Relaxed structures: Al3Sc on amorphous HfO2

The learned potential PET-MAD made the oxide and the electrode by melting and quenching. DFT then relaxed the atoms toward forces of 0.1 eV/Å.

A periodic stack of oxide and electrode (Al49Hf42O84Sc16), relaxed in r2SCAN:
191
Lattice="10.5 0 0 0 10.5 0 0 0 26.0055" pbc="T T T"
Hf 5.33 0.089 0.105
O 10.4 9.671 0.074
O 8.604 2.608 0.17
Hf 3.995 5.572 0.267
O 7.211 9.636 0.543
O 1.067 1.943 0.927
Hf 6.996 6.613 1.106
O 0.239 7.371 1.222
O 4.687 9.294 1.419
O 0.338 4.381 1.503
O 3.347 4.114 1.572
O 5.606 5.4 1.666
O 1.957 9.817 1.732
O 6.013 1.141 1.845
O 3.282 6.791 1.767
O 8.966 0.477 1.867
Hf 0.017 9.274 2.16
O 8.594 6.144 2.35
Hf 1.803 3.148 2.382
Hf 6.976 9.69 2.579
Hf 0.197 5.964 2.738
O 6.548 7.738 2.705
Hf 3.375 8.685 2.79
O 8.768 8.653 2.982
O 2.868 1.648 3.325
Hf 4.029 5.348 3.283
Hf 4.855 1.657 3.403
O 5.213 3.586 3.544
O 1.083 7.784 3.46
Hf 9.082 1.559 3.576
O 1.985 4.914 3.604
O 0.367 2.644 3.796
O 5.181 10.078 3.804
O 10.494 10.47 3.928
O 4.164 7.251 4.132
O 8.013 3.12 4.164
Hf 8.151 7.101 4.222
O 7.744 0.202 4.371
O 9.708 5.6 4.531
O 2.494 9.697 4.558
O 6.654 5.783 4.804
Hf 1.501 1.024 4.905
O 5.398 1.731 5.425
Hf 6.353 3.867 5.36
O 4.27 4.998 5.37
Hf 1.224 8.25 5.416
O 6.824 8.252 5.416
O 9.64 8.222 5.453
Hf 9.59 3.806 5.6
O 9.784 1.628 5.702
Hf 5.922 10.107 5.748
O 2.46 2.534 5.905
Hf 5.197 6.936 5.901
O 1.992 6.603 6.005
Hf 9.197 10.141 6.015
Hf 2.485 4.685 6.429
O 4.515 8.814 6.428
O 0.793 10.133 6.476
O 8.004 3.995 6.599
O 7.495 0.062 6.942
O 0.483 4.367 6.946
Sc 4.037 1.936 7.083
Al 5.848 4.416 8.19
Al 1.401 10.315 8.185
Sc 4.086 9.208 8.313
Al 3.793 6.287 8.524
Al 9.183 7.785 8.758
Sc 0.432 4.82 8.931
Sc 7.521 10.292 8.894
Al 3.405 3.826 9.056
Al 6.243 7.262 9.196
Al 1.535 7.767 9.17
Al 10.138 1.705 9.53
Al 5.421 1.944 9.545
Al 7.779 3.103 9.905
Sc 2.583 1.451 10.179
Al 8.349 5.792 10.358
Al 10.437 9.619 10.354
Al 3.557 7.136 10.932
Al 5.326 9.698 10.872
Sc 5.447 4.78 11.167
Al 7.935 8.507 11.17
Al 2.328 4.394 11.402
Al 8.484 0.851 11.478
Al 0.688 6.713 11.671
Sc 9.876 3.629 11.811
Al 0.757 1.038 12.235
Al 4.728 1.455 12.165
Al 5.595 7.526 12.517
Sc 2.777 9.402 12.525
Al 7.051 2.754 12.656
Al 9.84 9.369 12.962
Sc 8.46 6.776 13.339
Sc 6.886 9.991 13.527
Sc 3.055 6.056 13.674
Al 1.824 3.007 13.766
Al 4.508 3.394 14.005
Al 0.25 5.126 14.012
Al 9.143 1.47 14.059
Al 5.982 5.513 14.112
Al 0.728 7.703 14.361
Al 8.326 4.117 14.568
Al 4.205 0.646 14.658
Al 4.586 8.32 14.876
Sc 1.203 0.258 15.03
Al 6.71 1.902 15.282
Al 8.928 8.804 15.415
Al 6.843 7.347 15.934
Al 0.018 2.922 16.157
Al 1.683 5.072 16.3
Al 4.309 5.446 16.265
Al 2.8 2.603 16.438
Al 2.485 7.647 16.39
Sc 9.417 5.992 16.492
Al 6.183 9.961 16.488
Al 3.432 10.151 17.04
Sc 8.857 0.589 17.115
Al 8.091 3.3 17.228
Al 5.306 2.884 17.303
Al 0.282 8.953 17.281
Al 6.619 5.325 17.521
Al 1.203 0.956 17.843
Sc 4.803 7.731 18.29
Sc 8.067 8.211 18.383
Al 1.087 6.467 18.563
O 5.181 1.904 18.831
Al 2.229 8.918 19.008
O 8.373 10.395 19.209
Hf 6.34 0.22 19.421
O 6.238 8.72 19.415
O 0.628 4.985 19.642
O 7.796 6.763 19.829
Hf 1.346 3.102 20.043
O 4.974 6.612 20.016
O 3.285 3.96 20.119
Hf 10.223 10.374 20.113
Hf 9.554 6.088 20.526
O 10.283 1.844 20.634
Hf 4.543 2.369 20.665
O 1.731 9.662 20.701
O 4.771 0.052 20.852
O 2.657 1.645 20.867
O 8.822 4.312 20.938
O 6.679 1.594 20.982
O 9.886 8.268 20.953
O 5.642 4.038 21.211
Hf 6.462 7.537 21.166
Hf 4.111 5.406 21.359
Hf 7.425 3.353 21.742
Hf 1.374 7.861 21.717
O 2.367 6.154 21.93
O 7.161 9.341 21.87
Hf 3.152 0.08 22.034
O 1.094 3.385 22.066
O 9.967 10.466 22.19
O 10.464 6.078 22.411
O 8.009 6.864 22.423
O 3.125 8.63 22.524
O 5.119 6.867 22.63
O 4.746 1.656 22.81
Hf 10.264 1.907 22.758
O 8.211 1.876 22.903
Hf 9.041 8.723 22.943
Hf 6.598 0.457 22.963
O 3.514 4.167 22.99
Hf 1.508 4.883 23.349
O 0.579 8.48 23.425
O 7.235 4.285 23.532
O 2.248 0.978 23.665
O 9.865 3.769 23.826
Hf 8.89 5.688 23.922
O 8.116 10.069 24.104
Hf 4.153 7.927 24.161
O 5.203 9.718 24.174
Hf 3.626 2.614 24.274
O 9.161 7.55 24.684
O 10.417 1.341 24.781
O 2.763 6.397 24.777
O 1.912 3.501 24.9
O 6.581 1.446 25.001
O 0.3 5.621 25
O 2.488 8.938 25.221
Hf 6.932 3.511 25.324
Hf 0.751 7.631 25.314
O 4.944 3.821 25.364
O 5.367 6.972 25.59
Hf 1.711 0.295 25.691
Hf 8.678 0.532 25.806
Hf 0.017 3.369 25.769
O 7.899 5.262 25.766
O 3.636 1.19 25.872

A periodic stack of oxide and electrode (Al49Hf42O84Sc16), relaxed in r2SCAN:
191
Lattice="10.5 0 0 0 10.5 0 0 0 26.5907" pbc="T T T"
O 0.454 0.807 0.072
Hf 5.144 3.142 0.121
O 9.031 8.088 0.147
O 6.413 8.909 0.096
Hf 7.204 0.265 0.224
O 4.382 1.158 0.293
O 6.956 2.201 0.676
O 0.771 5.826 0.897
Hf 2.275 7.384 0.858
O 3.524 9.065 1.077
O 8.806 0.121 1.385
O 3.751 3.222 1.508
O 6.652 6.822 1.657
O 3.88 6.548 1.835
Hf 5.271 8.368 1.782
O 2.126 0.892 1.854
O 9.559 3.26 1.913
O 5.93 4.197 1.855
Hf 0.013 1.343 2.001
Hf 9.613 8.599 2.045
O 5.91 10.359 2.106
O 1.163 8.17 2.333
Hf 4.085 1.263 2.393
Hf 10.439 4.981 2.602
O 9.256 6.603 2.565
Hf 7.437 3.08 2.672
Hf 4.133 4.774 2.797
O 2.039 4.67 3.017
O 7.96 8.703 3.123
O 10.456 10.208 3.181
O 5.924 1.889 3.576
Hf 7.327 6.644 3.619
O 8.463 1.561 3.748
O 8.117 4.633 3.777
O 5.605 8.179 3.782
O 0.598 2.182 3.936
O 3.545 10.469 3.932
Hf 7.187 10.457 3.886
O 3.601 2.756 3.97
Hf 1.689 9.404 4.013
O 5.482 5.454 4.202
O 0.295 5.073 4.661
Hf 1.872 3.505 4.784
O 0.314 7.958 4.806
O 2.84 7.955 4.928
Hf 9.842 1.183 5.34
O 8.251 7.072 5.314
O 8.639 10.031 5.439
O 5.918 10.463 5.384
Hf 4.482 1.517 5.504
Hf 4.614 8.782 5.506
O 0.949 10.422 5.637
O 2.957 5.021 5.808
Hf 1.457 6.54 5.787
Hf 9.045 5.04 5.933
O 9.532 2.996 6.192
Hf 5.21 5.286 6.24
O 2.513 2.207 6.27
Hf 9.513 8.311 6.317
O 4.966 3.19 6.432
O 5.132 7.256 6.547
O 3.71 10.306 6.54
O 7.123 5.039 6.702
Sc 2.015 0.468 7.329
O 0.888 7.566 7.388
Sc 3.353 3.474 7.82
Al 10.393 6.133 8.128
Sc 10.048 3.239 8.249
Sc 7.572 5.634 8.607
Al 9.864 0.304 8.814
Al 7.132 0.634 8.988
Al 8.757 8.31 9.184
Al 4.388 1.191 9.358
Al 4.66 5.54 9.381
Al 1.692 1.992 9.804
Al 6.279 3.237 9.831
Al 1.776 4.819 9.864
Al 1.771 9.543 9.898
Al 6.33 7.799 10.092
Al 4.284 9.227 10.614
Al 8.812 2.16 10.729
Al 9.583 5.173 10.685
Al 0.025 7.803 11.236
Al 8.201 9.711 11.354
Al 5.923 0.863 11.608
Sc 3.906 3.729 11.619
Al 6.752 5.582 11.579
Al 0.182 0.297 11.671
Al 2.978 0.904 11.847
Al 4.291 6.665 11.996
Sc 0.734 3.187 12.318
Al 1.797 5.85 12.312
Al 6.524 3.147 12.701
Sc 2.303 8.805 12.783
Sc 5.94 8.667 13.153
Al 8.834 4.337 13.32
Sc 8.623 1.248 13.519
Al 8.174 6.89 13.74
Al 9.809 9.033 13.774
Al 1.319 0.794 14.005
Sc 4.544 1.637 14.161
Al 2.682 4.018 14.379
Sc 5.706 5.331 14.441
Al 3.296 6.878 14.568
Sc 0.408 6.23 14.763
Al -0.001 3.063 15.173
Al 6.933 2.829 15.374
Al 4.167 9.51 15.398
Al 6.925 10.375 15.388
Al 1.44 9.045 15.66
Al 8.42 5.141 15.864
Al 6.819 7.609 16.035
Al 9.745 0.232 16.057
Al 4.41 3.439 16.518
Sc 2.355 1.386 16.578
Al 9.539 7.998 16.601
Al 2.404 5.186 16.778
Al 5.333 1.006 17.235
Al 4.488 6.992 17.258
Al 6.466 4.692 17.547
Sc 8.832 2.523 17.572
Al 10.245 5.351 17.763
Al 1.593 7.438 17.878
Al 3.268 9.549 17.895
Sc 7.568 9.567 18.113
Al 1.255 3.21 18.367
Sc 0.413 9.997 18.632
Al 9.764 7.541 19.29
O 8.803 2.503 19.591
Al 5.578 6.315 19.628
O 6.724 9.954 19.894
Hf 3.178 1.5 19.983
Hf 8.291 4.692 19.974
O 5.043 2.259 20.09
O 1.466 2.662 20.086
Hf 7.046 1.537 20.247
O 0.425 0.219 20.645
O 4.665 5.105 20.61
O 7.142 6.374 20.596
O 4.638 7.637 20.561
O 3.462 10.312 20.92
O 1.802 5.495 20.965
O 7.03 3.54 21.084
Hf 5.232 9.528 21.122
Hf 10.272 2.147 21.154
O 9.889 4.213 21.168
O 9.617 7.151 21.172
Hf 3.387 6.383 21.63
Hf 0.058 9.038 21.712
O 8.537 1.219 21.835
Hf 5.097 3.513 21.78
O 6.01 0.809 22.004
O 3.374 2.393 22.072
Hf 0.28 5.737 22.167
O 1.598 7.732 22.226
Hf 7.618 7.157 22.47
O 6.041 8.622 22.738
O 8.828 8.883 22.777
O 3.743 4.745 22.926
O 0.615 2.249 22.989
O 8.752 5.574 23.067
O 6.204 5.75 23.342
Hf 7.306 1.256 23.495
O 3.837 7.305 23.486
O 6.177 2.977 23.6
Hf 2.442 3.103 23.684
O 1.215 4.815 23.712
O 0.579 9.687 23.73
Hf 7.604 4.41 24.241
O 8.644 2.676 24.268
Hf 2.067 8.153 24.263
O 0.117 7.113 24.366
O 7.597 7.797 24.604
Hf 4.49 5.615 24.651
Hf 5.423 8.841 24.673
Hf 9.461 8.798 24.788
O 6.23 0.215 24.879
O 2.151 1.49 24.901
Hf 10.439 1.676 24.884
O 3.535 9.517 24.87
O 8.747 0.252 25.112
O 3.783 3.772 25.277
Hf 0.335 5.362 25.56
O 2.487 6.46 25.555
O 0.356 3.409 25.702
O 6.206 4.797 25.777
O 8.746 5.382 25.773
O 5.245 7.12 25.78
O 1.383 8.824 26.162
Hf 2.488 0.182 26.422
Hf 7.305 6.777 26.372

A periodic stack of oxide and electrode (Al49Hf42O84Sc16), relaxed in r2SCAN:
191
Lattice="10.5 0 0 0 10.5 0 0 0 26.0923" pbc="T T T"
Hf 3.345 6.942 0
Hf 3.674 10.238 0.167
O 1.648 0.3 0.306
O 5.994 0.365 0.278
Hf 1.115 4.342 0.446
Hf 6.59 8.905 0.502
O 9.78 5.288 0.81
O 7.808 2.193 1.065
O 4.673 2.665 1.306
O 7.218 5.136 1.27
O 7.941 7.679 1.419
O 3.03 8.646 1.383
Hf 0.042 0.918 1.452
O 1.792 6.131 1.457
O 4.479 6.098 1.542
O 10.391 2.965 1.554
O 10.107 9.385 1.566
Hf 1.09 8.024 1.775
O 2.397 3.845 2.034
O 4.204 0.275 2.123
Hf 6.177 1.428 2.149
Hf 8.675 3.912 2.146
O 5.624 8.434 2.205
Hf 6.287 6.458 2.629
O 1.637 1.026 2.678
Hf 3.274 2.253 2.94
O 7.366 10.429 2.878
Hf 3.086 5.572 3.068
Hf 8.731 8.798 3.156
O 9.841 0.615 3.428
Hf 4.035 8.947 3.425
O 7.446 2.613 3.507
O 10.364 7.657 3.469
O 2.303 7.8 3.476
O 9.257 4.803 3.755
O 5.071 1.785 3.91
O 7.692 7.274 3.899
O 4.005 3.983 3.978
O 4.618 6.854 3.984
O 6.524 5.031 4.08
Hf 1.066 0.703 4.638
O 3.088 10.472 4.565
Hf 8.192 1.026 4.655
O 2.042 2.464 4.762
O 1.951 5.506 4.823
Hf 5.85 3.405 5.081
O 5.369 9.233 5.076
Hf 8.26 5.736 5.214
Hf 1.067 7.39 5.237
O 8.424 9.572 5.217
O 0.703 9.428 5.504
Hf 4.625 0.507 5.829
O 6.58 1.344 5.79
O 9.858 1.427 5.9
Hf 2.616 3.936 5.977
O 3.005 7.754 5.982
Hf 4.822 6.82 6.061
O 7.877 3.899 6.152
O 4.596 4.924 6.202
O 9.899 6.473 6.19
O 4.288 2.524 6.324
O 6.806 6.963 6.312
Sc 6.984 8.978 6.543
O 0.762 3.757 7.019
Hf 9.43 2.985 7.227
Sc 10.053 10.041 7.191
Sc 2.543 8.577 7.721
Al 10.486 7.019 7.955
Al 4.092 2.681 8.151
Al 4.978 10.307 8.54
Al 2.26 0.801 8.621
Al 7.686 0.483 8.925
Sc 1.468 3.743 9.053
Al 8.303 8.217 9.144
Al 4.989 7.557 9.153
Al 6.655 3.099 9.368
Al 4.45 4.824 9.649
Al 10.205 1.334 9.659
Al 2.288 6.601 9.812
Al 0.672 8.979 9.874
Al 9.107 3.887 9.953
Al 7.111 5.864 10.106
Al 3.335 9.383 10.429
Sc 4.493 1.681 10.735
Sc 10.016 6.405 10.947
Sc 6.205 9.525 11.131
Al 9.114 9.71 11.253
Al 1.831 1.919 11.444
Al 7.941 1.719 11.62
Al 5.865 3.826 11.976
Sc 2.844 4.919 12.136
Al 4.457 7.316 12.125
Al 0.002 3.646 12.312
Al 1.712 7.832 12.327
Al 7.278 7.391 12.594
Al 8.261 4.988 12.756
Sc 3.181 10.252 13.09
Al 5.91 1.039 13.341
Al 0.11 1.192 13.323
Al 3.801 2.563 13.359
Al 9.668 7.722 13.485
Al 0.708 5.691 13.898
Al 5.547 8.851 14.011
Sc 8.29 10.12 13.952
Sc 8.139 2.676 14.44
Sc 5.849 5.292 14.533
Al 0.814 9.439 14.561
Al 2.888 4.299 15.127
Sc 2.998 7.293 15.081
Al 7.55 7.729 15.283
Al 2.183 1.328 15.381
Al 0.357 3.413 15.357
Al 8.719 5.312 15.566
Al 4.018 9.889 15.891
Al 4.879 2.497 15.955
Al 0.068 7.339 16.217
Al 6.914 0.607 16.318
Al 9.902 1.039 16.262
Al 7.043 3.696 17.084
Al 4.363 5.183 17.14
Al 8.835 9.207 17.091
Sc 1.382 9.74 17.429
Al 1.588 5.584 17.556
Sc 6.755 6.579 17.738
Al 9.722 3.89 17.774
Al 4.097 7.851 17.845
Al 4.651 0.648 17.939
Sc 2.475 2.71 17.893
Al 6.707 9.484 18.591
O 1.257 6.062 19.377
O 1.154 9.634 19.408
O 9.777 4.004 19.605
O 6.994 5.98 19.644
O 3.371 7.893 19.614
O 1.427 2.191 19.738
O 3.507 3.66 19.736
O 6.977 2.17 19.945
Hf 4.614 5.706 20.145
Hf 4.918 2.268 20.221
Hf 7.847 4.156 20.24
Hf 1.451 4.224 20.27
Hf 1.124 7.825 20.447
O 9.658 8.024 20.549
Hf 4.684 9.167 20.52
O 6.87 9.766 20.527
Hf 7.781 7.571 20.73
O 3.686 0.56 20.831
Hf 1.123 0.579 20.858
O 5.708 4.21 21.025
O 9.683 0.754 21.177
O 5.378 7.275 21.326
O 3 5.487 21.376
Hf 7.77 1.038 21.476
O 8.518 5.698 21.595
O 1.844 9.183 21.835
O 7.909 3.073 22.126
O 5.486 1.767 22.221
O 0.813 4.215 22.184
O 0.859 6.837 22.407
O 7.418 8.194 22.646
O 4.79 9.394 22.63
O 1.86 1.343 22.696
Hf 3.825 0.607 22.911
Hf 6.186 3.773 23.069
Hf 9.854 5.449 23.116
Hf 2.527 5.08 23.331
O 7.81 0.421 23.446
O 3.989 3.656 23.444
Hf 5.533 7.577 23.437
O 5.777 5.655 23.584
Hf 1.431 8.292 23.742
O 3.29 7.01 23.89
O -0.001 9.752 23.877
Hf 8.626 9.01 24.041
O 2.64 9.886 24.294
O 8.378 4.77 24.382
O 9.558 7.187 24.381
Hf 1.099 1.008 24.576
O 0.837 5.062 24.578
O 4.026 1.242 24.875
O 6.213 2.82 24.855
O 7.022 7.646 25.039
Hf 7.686 1.366 25.326
O 9.822 1.453 25.446
O 1.968 2.739 25.456
Hf 4.118 3.145 25.5
O 3.178 4.984 25.548
O 4.738 8.515 25.552
O 1.487 7.789 25.733
Hf 8.31 6.091 25.832
O 8.204 9.888 25.784

A periodic stack of oxide and electrode (Al49Hf42O84Sc16), relaxed in r2SCAN:
191
Lattice="10.5 0 0 0 10.5 0 0 0 26.6474" pbc="T T T"
Hf 5.46 4.739 0.098
O 9.121 8.608 0.094
O 9.655 0.64 0.19
O 4.883 0.671 0.363
Hf 3.104 7.538 0.396
O 1.373 1.885 0.565
Hf 3.384 2.112 0.656
Hf 7.364 7.548 0.735
O 7.274 0.075 1.13
O 8.813 3.222 1.138
O 9.093 6.39 1.218
O 4.112 5.977 1.283
O 1.387 6.689 1.387
O 3.149 9.247 1.546
Hf 7.085 2.15 1.698
O 5.196 3.132 1.671
O 5.606 8.105 1.747
O 6.748 5.64 1.789
O 0.721 9.907 1.88
Hf 5.1 10.072 2.014
Hf 9.196 9.966 2.087
O 2.791 3.743 2.188
Hf 8.773 4.844 2.405
O 3.388 1.195 2.531
O 8.037 8.344 2.596
O 8.661 1.165 2.944
O 0.194 4.197 2.854
Hf 1.94 5.45 2.871
Hf 5.299 6.302 3.046
O 5.885 1.126 3.211
O 7.454 3.491 3.194
Hf 2.126 10.298 3.295
Hf 4.15 2.99 3.569
O 3.39 6.684 3.767
O 4.272 9.727 3.931
O 1.072 1.311 4.133
O 9.598 9.558 4.164
O 5.403 4.559 4.258
O 8.464 5.791 4.306
O 5.907 7.53 4.524
Hf 7.914 8.152 4.549
Hf 0.652 3.16 4.559
O 0.863 5.861 4.621
O 2.599 4.046 4.654
Hf 8.694 0.879 4.95
O 9.225 2.916 5.032
O 1.984 9.05 4.962
O 7.214 9.918 5.133
O 4.053 1.878 5.194
Hf 7.248 3.87 5.152
Hf 5.427 0.534 5.291
Hf 3.901 8.167 5.257
O 6.924 1.957 5.614
Hf 9.82 5.868 6.038
O 9.23 7.788 6.054
Hf 2.403 5.408 6.249
Hf 0.374 9.032 6.281
O 9.897 0.317 6.457
O 0.568 4.167 6.464
O 4.022 6.591 6.549
O 4.678 9.524 6.522
O 8.112 4.871 6.69
O 1.135 6.952 6.83
Al 0.62 4.145 8.302
Al 4.506 6.453 8.362
Al 4.754 9.59 8.37
Sc 9.793 0.656 8.46
Al 8.137 4.709 8.522
Al 1.486 6.864 8.748
Al 1.92 1.862 8.824
Al 1.806 9.637 8.794
Al 9.458 8.349 9.02
Al 5.62 4.187 9.219
Al 4.523 1.683 9.273
Al 7.317 2.144 9.334
Al 7.294 9.87 9.268
Al 6.99 6.931 9.656
Sc 2.905 4.399 9.798
Al 9.853 3.011 10.207
Sc 9.877 5.929 10.412
Sc 3.759 8.093 10.488
Al 0.843 0.701 11.039
Al 0.744 8.442 11.094
Al 7.546 4.613 11.546
Al 4.848 5.453 11.644
Al 5.93 9.976 11.603
Al 3.407 0.773 11.674
Sc 8.436 1.083 11.751
Al 2.046 6.236 11.787
Al 8.343 8.332 11.751
Sc 5.616 2.501 11.862
Al 0.559 4.115 12.368
Al 3.162 3.657 12.923
Al 5.39 7.792 12.961
Al 10.308 9.972 13.055
Sc 2.53 8.974 13.434
Sc 10.424 7.118 13.536
Al 4.795 0.271 14.044
Al 8.962 4.539 14.031
Al 1.943 1.275 14.097
Al 3.382 6.257 14.056
Sc 7.619 9.743 14.155
Sc 5.787 4.626 14.288
Al 7.602 6.871 14.342
Al 9.818 1.689 14.597
Al 7.088 2.031 14.558
Sc 1.221 3.862 15.376
Al 3.893 2.483 15.582
Al 10.484 9.543 15.627
Sc 5.081 7.882 15.787
Al 9.925 6.125 16.095
Al 1.96 7.486 16.069
Al 3.25 10.107 16.25
Al 6.043 0.085 16.553
Al 8.779 3.729 16.625
Al 3.95 5.318 16.673
Al 8.001 8.35 16.718
Al 6.841 5.797 16.791
Al 6.217 2.908 16.902
Al 1.293 1.178 17.12
Sc 8.728 0.909 17.274
Al 2.788 3.342 17.941
Al 0.011 8.305 17.937
Sc 1.467 5.788 18.308
Al 8.943 5.936 18.52
Al 0.241 3.19 18.604
Sc 4.414 1.272 18.795
O 8.719 0.992 19.255
Sc 6.298 4.301 19.363
O 0.251 9.106 19.599
Hf 0.075 0.538 20.061
O 5.601 2.398 20.198
O 1.821 6.17 20.357
O 4.114 8.171 20.619
Hf 7.482 1.631 20.692
O 7.73 3.731 20.688
O 3.7 0.788 20.789
O 5.8 5.67 20.827
Hf 0.054 7.36 20.76
Hf 1.15 4.207 21.139
Hf 3.886 6.28 21.122
O 3.296 4.195 21.169
O 8.585 7.711 21.193
O 6.413 10.271 21.187
O 9.051 0.151 21.465
O 9.966 5.535 21.712
Hf 7.839 5.638 21.658
Hf 4.463 9.708 21.761
O 0.955 0.772 21.94
Hf 4.327 2.59 21.875
O 0.965 8.124 22.263
Hf 7.646 9.078 22.332
O 10.491 3.152 22.605
O 7.786 1.881 22.671
O 3.826 6.8 23.048
O 7.033 7.075 22.991
Hf 9.732 1.283 23.087
O 5.522 3.466 23.14
O 1.626 5.386 23.099
O 2.738 2.774 23.197
O 4.43 0.905 23.286
O 2.957 9.407 23.317
O 5.704 9.118 23.389
Hf 2.269 0.815 23.502
O 8.156 4.624 23.485
Hf 1.928 7.551 23.846
Hf 10.212 4.824 23.896
O 8.677 9.878 23.868
Hf 7.095 2.987 24.242
O 10.419 6.87 24.409
Hf 5.641 7.186 24.441
Hf 2.896 4.473 24.475
O 0.556 0.574 24.584
O 9.062 2.313 24.86
O 4.746 5.422 24.941
O 6.59 0.955 24.975
Hf 4.897 10.309 25.004
O 1.144 3.606 25.068
O 4.175 8.306 25.518
O 2.926 0.604 25.573
O 2.243 6.191 25.566
Hf 8.068 10.293 25.719
O 6.64 8.849 25.782
O 1.432 8.505 25.914
O 9.875 4.914 25.978
O 6.719 6.283 25.97
O 3.813 3.54 26.072
O 6.728 3.29 26.254
Hf 10.234 2.864 26.39
Hf 10.498 6.829 26.424
Hf 1.099 10.438 26.477

A periodic stack of oxide and electrode (Al49Hf42O84Sc16), relaxed in r2SCAN:
191
Lattice="10.5 0 0 0 10.5 0 0 0 26.4792" pbc="T T T"
Hf 5.541 4.161 0.006
Hf 4.359 0.117 0.219
Hf 0.889 1.48 0.403
Hf 10.201 8.575 0.464
Hf 7.484 1.358 0.794
O 9.389 2.211 0.822
O 7.501 5.384 0.76
O 5.351 2.258 0.866
O 0.892 10.087 1.187
O 10.208 4.667 1.344
O 1.227 7.618 1.442
O 8.679 9.978 1.368
O 6.033 0.052 1.663
O 2.14 5.286 1.812
O 6.608 7.514 1.891
O 3.671 9.461 1.855
O 5.334 4.726 2.028
O 9.383 7.418 2.096
O 0.972 2.344 2.236
O 7.431 2.899 2.333
Hf 9.494 3.16 2.731
Hf 0.52 5.986 2.728
Hf 1.935 9.091 2.739
Hf 7.014 5.633 2.784
Hf 8.016 8.747 2.767
O 3.714 1.427 2.923
Hf 5.294 2.86 2.908
Hf 4.912 10.287 3.386
O 8.849 4.994 3.494
O 1.202 0.199 3.806
Hf 2.09 2.399 3.852
O 0.786 4.117 4.011
O 1.149 7.576 4.039
O 6.578 9.423 4.063
O 5.953 1.455 4.235
O 9.016 1.805 4.178
O 3.775 3.586 4.163
O 7.455 7.006 4.367
O 3.466 9.206 4.442
O 6.442 4.375 4.547
O 9.252 9.154 4.502
Hf 10.228 0.476 5.083
O 4.307 6.435 5.312
O 0.994 2.079 5.586
Hf 7.265 2.241 5.632
Hf 8.181 5.553 5.64
O 10.26 5.791 5.72
Hf 4.58 4.532 5.777
Hf 0.181 7.792 5.808
Hf 7.406 8.893 5.822
O 8.808 3.594 6.089
Hf 3.619 8.017 6.078
O 7.929 0.379 6.205
Hf 0.593 4.011 6.249
O 5.502 2.815 6.515
O 2.597 4.317 6.456
O 5.488 8.799 6.488
O 0.44 9.75 6.516
O 8.702 7.467 6.575
O 1.83 7.393 6.835
Al 8.525 3.47 8.171
Al 6.7 5.658 8.165
Al 2.902 4.373 8.326
Al 8.692 8.068 8.342
Al 5.501 8.764 8.307
Al 0.41 9.795 8.348
Sc 7.892 0.375 8.354
Sc 5.577 2.92 8.494
Sc 1.391 7.04 8.98
Al 2.923 1.783 9.208
Al 0.379 4.248 9.231
Al 4.323 6.52 9.319
Al 2.992 9.384 9.288
Al 10.233 1.586 9.432
Al 5.286 0.397 9.82
Al 9.043 5.975 9.874
Al 6.788 4.629 10.558
Sc 6.744 7.856 10.578
Al 9.618 8.756 10.603
Al 2.491 5.247 11.064
Al 7.851 0.271 11.203
Al 1.367 2.456 11.298
Al 3.994 8.036 11.632
Al 3.108 0.47 11.666
Sc 9.066 3.157 11.691
Al 6.2 2.262 11.759
Al 1.433 8.893 11.935
Al 4.932 5.609 12.174
Al 0.037 6.667 12.234
Al 10.243 0.485 12.385
Al 7.915 6.055 12.512
Al 5.57 10.111 12.6
Sc 3.703 3.117 12.899
Al 8.256 8.686 12.988
Al 0.965 4.298 13.08
Sc 2.447 6.571 13.929
Sc 7.647 1.026 14.016
Sc 6.618 4.049 14.003
Al 3.163 9.306 14.029
Sc 5.654 7.568 14.127
Al 10.123 2.47 14.42
Sc 0.253 9.143 14.677
Sc 9.637 5.648 14.941
Al 2.145 3.673 15.312
Al 7.84 9.133 15.487
Al 5.153 10.102 15.537
Al 4.744 2.269 15.563
Al 2.347 0.859 15.659
Al 4.435 5.138 15.673
Al 8.291 3.225 16.244
Al 6.968 5.915 16.284
Al 9.48 0.663 16.45
Al 3.667 7.761 16.495
Al 0.991 7.301 16.694
Al 6.843 0.835 17.051
Al 0.271 3.234 17.188
Al 8.934 7.761 17.325
Al 6.116 8.345 17.429
Al 5.955 3.561 17.511
Al 2.266 5.229 17.59
Al 1.11 9.961 17.575
Sc 2.954 2.479 18.071
Sc 8.757 5.141 18.521
Sc 5.097 5.997 18.921
Sc 8.793 1.893 19.145
Hf 0.334 7.741 19.545
O 7.095 5.679 19.746
O 10.249 5.867 19.79
O 2.528 2.002 20.01
O 8.827 3.703 20.242
O 9.975 0.717 20.252
O 6.752 1.821 20.281
Hf 1.563 0.185 20.424
Hf 6.636 3.808 20.545
O 5.25 7.451 20.498
Hf 7.428 7.673 20.45
O 1.927 8.533 20.505
O 4.7 4.438 20.663
O 3.767 10.255 20.703
O 9.415 8.393 20.819
O 7.119 9.661 20.902
O 1.945 5.251 21.256
Hf 5.516 0.61 21.386
Hf 3.067 3.439 21.387
Hf 10.347 4.673 21.353
Hf 3.817 8.392 21.473
Hf 8.968 10.248 21.82
O 0.807 3.029 21.944
O 7.695 6.645 22.235
O 4.425 2.135 22.251
O 0.649 10.188 22.29
O 7.127 3.961 22.478
O 6.796 0.803 22.911
O 9.119 1.465 22.941
O 0.062 6.035 22.888
O 4.958 9.395 22.869
O 4.323 6.444 22.989
O 2.532 8.104 23.147
Hf 2.189 5.977 23.157
O 2.819 4.044 23.396
Hf 6.281 5.674 23.413
O 8.449 9.075 23.426
O 2.228 1.321 23.692
Hf 0.287 2.207 23.756
Hf 7.459 2.461 23.997
Hf 9.223 7.204 24.067
Hf 1.544 9.802 24.117
O 6.284 7.643 24.214
Hf 6.6 9.752 24.247
O 9.236 3.493 24.26
O 5.573 3.713 24.376
Hf 3.734 2.426 24.499
Hf 4.147 7.737 24.725
O 7.837 5.75 24.786
O 5.019 0.898 24.91
O 0.281 8.434 24.903
O 0.243 0.613 25.128
O 2.583 6.372 25.15
O 7.577 0.684 25.377
O 3.092 9.363 25.401
O 10.348 5.927 25.581
O 0.851 3.264 25.662
O 5.17 6.107 25.767
O 8.483 8.06 25.87
O 7.355 3.14 25.987
O 5.53 8.955 25.991
O 3.535 3.902 26.061
Hf 9.101 4.429 26.101
O 2.828 1.402 26.35
Hf 1.799 4.98 26.41
Hf 6.794 7.183 26.361
